Relaxed surfaces of Cu2HgSiSeS3 (Cm)

Miller indices refer to the conventional cell with roughly a = 7.9 Å, b = 7.9 Å, c = 6.5 Å, beta = 126.3°. A slab's termination, or an adsorbate's site, needn't be the most stable one. Unless it was free, the lattice is the bulk crystal's, which may come from another functional.

A (111) slab (8 Cu, 4 Hg, 12 S, 4 Se and 4 Si atoms), relaxed in r2SCAN+rVV10 with the first 13 atoms held:
32
Lattice="5.5175 0 0 -2.7449 9.7301 0 0 0 25.5219" pbc="T T F"
Si 4.105 2.51 10.543
S 2.935 0.771 11.01
Cu 1.488 8.625 11.192
Se -0.181 6.901 11.587
Hg 1.383 4.834 11.946
S -0.192 2.8 12.287
Cu 1.303 1.092 12.575
S 2.914 8.898 12.947
Si -1.43 7.18 13.482
S 2.917 5.441 13.949
Cu 4.215 3.565 14.131
Se 2.545 1.841 14.526
Hg 1.365 9.503 14.885
S 0.248 9.231 7.129
S 0.147 5.794 7.828
Si 0.974 7.649 8.181
Se -0.321 2.276 8.548
Hg 1.429 0.449 8.835
Cu 1.102 4.121 8.924
S 2.665 7.864 9.38
Cu -1.297 6.164 9.545
S 2.987 4.28 10.028
S -0.19 7.441 15.217
Cu 1.53 5.865 15.748
S 0.206 3.852 15.846
Si 1.334 2.101 16.473
Cu -1.887 7.831 16.606
S 0.223 0.285 16.898
Hg 3.934 4.686 17.32
Cu 4.001 1.228 17.67
Se 2.325 6.47 17.93
S 2.384 2.474 18.255

A (110) slab (20 Cu, 10 Hg, 30 S, 10 Se and 10 Si atoms), relaxed in r2SCAN+rVV10 with the first 32 atoms held:
80
Lattice="6.4558 0 0 -1.795 10.0025 0 0 0 38.5717" pbc="T T F"
Si 1.382 4.013 14.463
Si 3.713 9.014 14.463
S 3.467 4.335 14.863
S -0.658 9.337 14.863
Cu 4.654 2.501 15.507
Cu 0.529 7.503 15.507
S 0.3 3.171 16.116
S 2.631 8.172 16.116
Hg 1.384 0.928 16.843
Hg 3.714 5.93 16.843
Se 3.829 1.515 17.571
Se -0.297 6.516 17.571
Cu 0.529 4.289 18.095
Cu 2.859 9.291 18.095
S 2.631 4.742 18.879
S -1.495 9.743 18.879
Si 3.713 2.947 19.349
Si -0.413 7.948 19.349
S 5.797 3.27 19.75
S 1.672 8.271 19.75
Cu 0.529 1.436 20.393
Cu 2.859 6.437 20.393
S 2.631 2.105 21.003
S 4.961 7.107 21.003
Hg -0.411 4.864 21.729
Hg 1.919 9.865 21.729
Se 6.159 0.449 22.457
Se 2.034 5.45 22.457
Cu 2.859 3.224 22.981
Cu -1.266 8.225 22.981
S 4.961 3.676 23.766
S 0.836 8.678 23.766
Se 1.657 8.909 7.589
Se 5.411 3.683 7.701
Hg -0.517 7.878 8.02
Cu 2.054 6.89 8.792
Cu 0.047 1.961 8.899
S 2.265 1.991 8.889
S 4.257 6.754 9.212
Si 3.212 0.251 9.543
Si 5.417 4.865 9.52
S 5.319 0.405 9.976
S 1.033 5.373 10.022
Cu 2.289 3.525 10.541
Cu 4.679 8.563 10.642
S 0.343 9.267 11.156
S 4.366 4.202 11.277
Hg 5.494 2.004 11.991
Hg 1.376 6.994 11.979
Se 1.494 2.59 12.672
Se 3.832 7.578 12.694
Cu 2.308 0.348 13.178
Cu 4.659 5.351 13.213
S 4.411 0.797 13.995
S 0.294 5.81 14.003
Si 6.034 1.876 24.242
Si 1.924 6.89 24.235
S 1.671 2.183 24.629
S 4.005 7.218 24.644
Cu 2.858 0.352 25.292
Cu 5.193 5.381 25.272
S 4.953 1.036 25.899
S 0.835 6.055 25.888
Hg 1.954 3.824 26.551
Hg 4.244 8.811 26.641
Se 4.384 4.357 27.31
Se 0.262 9.362 27.373
Cu 1.052 7.104 27.936
Cu 5.078 2.09 27.951
S 0.797 2.586 28.534
S 3.181 7.57 28.67
Si 2 0.899 29.093
Si 4.153 5.666 29.182
S -0.111 5.892 29.547
S 3.954 1.289 29.736
Cu 1.476 4.287 29.748
Cu 3.544 9.541 29.67
Hg -0.313 8.008 30.536
S 0.789 0.226 30.794
S 3.271 4.888 30.855
